Relaxed point defects in CaHf2N4Li2 (R-3m)

Each is one defect in a periodic cell, named by the atoms that it adds and removes. Nearby atoms may have rearranged, and its site needn't be the most stable one. Unless it was free, the lattice is the bulk crystal's, which may come from another functional.

One N vacancy (Ca12Hf24Li24N47), relaxed in r2SCAN:
107
Lattice="9.7884 5.6513 0 0 -11.3027 0 3.2628 -15.0702 -10.9978" pbc="T T T"
Ca 3.263 -15.072 -10.991
N 3.262 -22.619 -9.394
N 4.896 -19.783 -9.391
N 8.154 -19.779 -9.391
N 9.786 -16.951 -9.391
N 3.263 -16.933 -9.369
N 6.513 -16.949 -9.395
N 4.874 -14.14 -9.363
N 8.16 -14.127 -9.391
N 11.418 -14.132 -9.391
N 6.528 -11.3 -9.391
N 9.801 -11.297 -9.395
N 11.44 -8.487 -9.366
Hf 4.979 -16.062 -8.269
Hf 3.262 -13.09 -8.271
Hf 11.336 -10.41 -8.269
Hf 6.543 -18.858 -8.193
Hf 3.262 -18.827 -8.201
Hf 8.183 -16.018 -8.191
Hf 11.412 -15.988 -8.193
Hf 6.515 -13.193 -8.2
Hf 9.771 -13.206 -8.193
Hf 8.131 -10.367 -8.192
Hf 4.902 -10.337 -8.192
Hf 9.798 -7.542 -8.2
N 4.897 -17.885 -7.006
N 6.519 -15.076 -7.008
N 9.788 -15.069 -6.997
N 4.885 -12.245 -7.007
N 8.152 -12.246 -7.001
N 11.417 -12.233 -7.008
N 3.263 -9.412 -7.003
N 6.526 -9.418 -6.998
N 9.796 -9.425 -7.008
N 8.163 -6.594 -7.002
N 11.43 -6.594 -7.006
Li 3.263 -17.018 -6.106
Li 6.522 -16.951 -6.128
Li 4.95 -14.096 -6.105
Li 8.141 -14.129 -6.114
Li 11.427 -14.114 -6.115
Li 3.262 -11.307 -6.128
Li 6.517 -11.316 -6.114
Li 9.793 -11.299 -6.128
Li 4.886 -8.462 -6.114
Li 8.174 -8.477 -6.114
Li 11.364 -8.444 -6.105
Li 9.797 -5.665 -6.113
Li 1.648 -12.238 -4.856
Li 4.876 -12.237 -4.857
Li 8.162 -12.244 -4.867
Li 3.262 -9.424 -4.865
Li 6.526 -9.418 -4.866
Li 9.79 -9.436 -4.856
Li 1.617 -6.585 -4.858
Li 4.91 -6.583 -4.858
Li 8.153 -6.592 -4.865
Li 6.525 -3.786 -4.856
Li 9.789 -3.768 -4.864
Li 3.262 -15.07 -4.803
N 1.632 -14.13 -3.992
N 4.894 -14.13 -3.993
N 3.262 -11.301 -3.99
N 6.523 -11.305 -3.994
N 9.787 -11.305 -3.991
N 1.631 -8.477 -3.994
N 4.894 -8.477 -3.993
N 8.159 -8.48 -3.994
N 3.263 -5.652 -3.993
N 6.528 -5.653 -3.99
N 9.79 -5.653 -3.991
N 8.155 -2.829 -3.993
Hf 3.262 -13.183 -2.786
Hf 1.632 -10.359 -2.794
Hf 4.896 -10.357 -2.796
Hf 8.155 -10.364 -2.796
Hf 3.264 -7.532 -2.804
Hf 6.528 -7.535 -2.794
Hf 9.789 -7.534 -2.801
Hf 1.629 -4.712 -2.788
Hf 4.895 -4.71 -2.788
Hf 8.16 -4.711 -2.795
Hf 6.524 -1.882 -2.804
Hf 9.787 -1.884 -2.795
N 1.634 -12.245 -1.595
N 3.263 -9.418 -1.596
N 6.525 -9.419 -1.599
N 1.631 -6.593 -1.598
N 4.895 -6.593 -1.599
N 8.156 -6.595 -1.596
N 3.263 -3.768 -1.597
N 6.526 -3.769 -1.595
N 9.789 -3.766 -1.596
N 4.894 -0.942 -1.598
N 8.156 -0.942 -1.599
N 9.788 1.882 -1.596
Ca 1.642 -8.47 -0.023
Ca 4.89 -8.479 -0.006
Ca 3.263 -5.652 -0.003
Ca 6.517 -5.646 -0.02
Ca 1.63 -2.837 -0.019
Ca 4.899 -2.827 -0.005
Ca 8.146 -2.82 -0.023
Ca 3.273 0.007 -0.02
Ca 6.526 0 -0.005
Ca 9.787 0.004 -0.005
Ca 8.157 2.814 -0.021
